Relaxed structures: F-43m SiGe(110) on Pa-3 MgTe2(110)

3 cells of SiGe(110) on 1 of MgTe2(110), with [1-1-2] along [001]; the film is strained by +4.0% and +4.0% in the plane and −1.9% along its normal. The learned potential PET-MAD placed the film on the substrate, for up to three pairs of terminations. DFT then relaxed up to 6 Å on each side of the interface, with the rest of the substrate held and the rest of the film rigid, and the same atoms of each slab alone.

The interface (Ge36H6Mg18Si36Te36), relaxed in r2SCAN+rVV10:
132
Lattice="7.0431 0 0 0 9.9604 0 0 0 60.48" pbc="T T F"
Te 4.68 4.923 7.341
Te 4.367 8.888 8.415
Te 2.595 1.087 8.495
Mg 7.023 5.008 8.887
Mg 6.939 0.112 8.974
Te 2.855 5.048 9.443
Te 6.169 2.602 9.976
Mg 3.574 7.519 10.914
Mg 3.378 2.477 10.965
Te 0.875 8.564 11.095
Te 6.234 6.386 11.174
Te 0.774 2.488 12.227
Te 4.297 0.016 12.373
Mg 0 0 13.522
Te 4.319 3.852 13.522
Mg 0 4.98 13.522
Te 2.724 6.108 13.522
Te 2.724 0 14.65
Te 6.246 7.47 14.884
Te 6.246 1.362 16.012
Mg 3.522 2.49 16.012
Te 0.797 3.618 16.012
Mg 3.522 7.47 16.012
Te 0.797 7.47 17.14
Te 4.319 4.98 17.374
Mg 0 0 18.502
Te 2.724 1.128 18.502
Mg 0 4.98 18.502
Te 4.319 8.832 18.502
Te 2.724 4.98 19.63
Te 6.246 2.49 19.864
Mg 3.522 2.49 20.992
Te 6.246 6.342 20.992
Mg 3.522 7.47 20.992
Te 0.797 8.598 20.992
Te 0.797 2.49 22.12
Te 4.319 0 22.355
Mg 0 0 23.482
Te 4.319 3.852 23.482
Mg 0 4.98 23.482
Te 2.724 6.108 23.482
Te 2.734 9.926 24.631
Te 6.271 7.485 24.861
Mg 3.552 2.445 25.886
Te 6.283 1.331 26.037
Te 0.824 3.59 25.961
Mg 3.523 7.442 25.994
Te 4.361 4.919 27.095
Te 0.825 7.633 27.2
Mg 6.944 5.18 28.285
Mg 0.041 0.102 28.643
Te 4.458 8.743 28.6
Te 3.056 1.349 28.848
Te 2.597 4.52 29.179
Ge 6.434 1.883 30.626
Si 6.438 4.37 30.735
Ge 1.467 8.522 30.726
Si 3.798 7.79 30.941
Si 1.656 0.999 31.09
Ge 4.193 5.347 31.096
Si 5.319 1.13 32.668
Ge 0.486 5.258 32.72
Si 0.442 7.722 32.742
Ge 5.202 8.637 32.74
Ge 3.011 1.976 32.789
Si 2.821 4.434 32.842
Ge 1.668 8.59 34.65
Si 1.708 1.109 34.664
Ge 6.421 1.947 34.656
Si 6.38 4.419 34.667
Ge 4.062 5.296 34.71
Si 4.002 7.765 34.663
Si 5.198 1.108 36.596
Ge 2.881 1.96 36.596
Si 2.851 4.429 36.596
Ge 0.533 5.28 36.596
Si 0.503 7.749 36.596
Ge 5.229 8.6 36.596
Si 1.677 1.108 38.514
Ge 6.403 1.96 38.514
Si 6.372 4.429 38.514
Ge 4.055 5.28 38.514
Si 4.025 7.749 38.514
Ge 1.707 8.6 38.514
Si 5.198 1.108 40.432
Ge 2.881 1.96 40.431
Si 2.851 4.429 40.432
Ge 0.533 5.28 40.431
Si 0.503 7.749 40.432
Ge 5.229 8.6 40.431
Si 1.677 1.108 42.349
Ge 6.403 1.96 42.349
Si 6.372 4.429 42.349
Ge 4.055 5.28 42.349
Si 4.025 7.749 42.349
Ge 1.707 8.6 42.349
Si 5.198 1.108 44.267
Ge 2.881 1.96 44.267
Si 2.851 4.429 44.267
Ge 0.533 5.28 44.267
Si 0.503 7.749 44.267
Ge 5.229 8.6 44.267
Si 1.677 1.108 46.185
Ge 6.403 1.96 46.184
Si 6.372 4.429 46.185
Ge 4.055 5.28 46.184
Si 4.025 7.749 46.185
Ge 1.707 8.6 46.184
Si 5.2 1.111 48.106
Ge 2.88 1.959 48.1
Si 2.852 4.431 48.106
Ge 0.532 5.279 48.1
Si 0.504 7.751 48.106
Ge 5.227 8.599 48.1
Si 1.672 1.106 50.019
Ge 6.411 1.966 50.019
Si 6.367 4.426 50.019
Ge 4.064 5.286 50.019
Si 4.02 7.746 50.019
Ge 1.716 8.606 50.019
Si 5.174 1.091 51.882
Ge 2.918 1.985 51.863
Si 2.827 4.411 51.882
Ge 0.57 5.306 51.863
Si 0.479 7.731 51.882
Ge 5.266 8.626 51.863
H 2.254 1.515 53.172
H 5.818 1.547 53.152
H 6.95 4.835 53.172
H 3.47 4.867 53.152
H 1.122 8.187 53.152
H 4.602 8.156 53.172

The strained slab of F-43m SiGe(110) alone (Ge36H6Si36), relaxed in r2SCAN+rVV10:
78
Lattice="7.0431 0 0 0 9.9604 0 0 0 35.84" pbc="T T F"
Ge 6.365 1.934 6.741
Ge 4.018 5.254 6.741
Ge 1.67 8.574 6.741
Si 1.391 0.908 7.475
Si 6.087 4.228 7.475
Si 3.739 7.548 7.475
Si 5.245 1.145 8.738
Si 2.898 4.465 8.738
Si 0.55 7.785 8.738
Ge 2.986 2.036 8.763
Ge 0.638 5.357 8.763
Ge 5.333 8.677 8.763
Si 1.661 1.108 10.639
Si 6.356 4.429 10.639
Si 4.008 7.749 10.639
Ge 6.383 1.963 10.675
Ge 4.035 5.283 10.675
Ge 1.687 8.603 10.675
Si 5.18 1.11 12.591
Ge 2.863 1.962 12.591
Si 2.832 4.431 12.591
Ge 0.515 5.282 12.591
Si 0.484 7.751 12.591
Ge 5.21 8.602 12.591
Si 1.658 1.11 14.509
Ge 6.384 1.962 14.509
Si 6.354 4.431 14.509
Ge 4.037 5.282 14.509
Si 4.006 7.751 14.509
Ge 1.689 8.602 14.509
Si 5.18 1.11 16.427
Ge 2.863 1.962 16.426
Si 2.832 4.431 16.427
Ge 0.515 5.282 16.426
Si 0.484 7.751 16.427
Ge 5.21 8.602 16.426
Si 1.658 1.11 18.344
Ge 6.384 1.962 18.344
Si 6.354 4.431 18.344
Ge 4.037 5.282 18.344
Si 4.006 7.751 18.344
Ge 1.689 8.602 18.344
Si 5.18 1.11 20.262
Ge 2.863 1.962 20.262
Si 2.832 4.431 20.262
Ge 0.515 5.282 20.262
Si 0.484 7.751 20.262
Ge 5.21 8.602 20.262
Si 1.658 1.11 22.18
Ge 6.384 1.962 22.18
Si 6.354 4.431 22.18
Ge 4.037 5.282 22.18
Si 4.006 7.751 22.18
Ge 1.689 8.602 22.18
Si 5.181 1.113 24.101
Ge 2.861 1.961 24.095
Si 2.834 4.433 24.101
Ge 0.513 5.281 24.095
Si 0.486 7.753 24.101
Ge 5.209 8.601 24.095
Si 1.654 1.108 26.014
Ge 6.393 1.968 26.014
Si 6.349 4.428 26.014
Ge 4.045 5.288 26.014
Si 4.001 7.748 26.014
Ge 1.698 8.608 26.014
Si 5.156 1.093 27.877
Ge 2.9 1.988 27.858
Si 2.808 4.413 27.877
Ge 0.552 5.308 27.858
Si 0.461 7.733 27.877
Ge 5.247 8.628 27.858
H 5.799 1.549 29.147
H 3.452 4.869 29.147
H 1.104 8.189 29.147
H 2.236 1.517 29.167
H 6.931 4.837 29.167
H 4.584 8.158 29.167
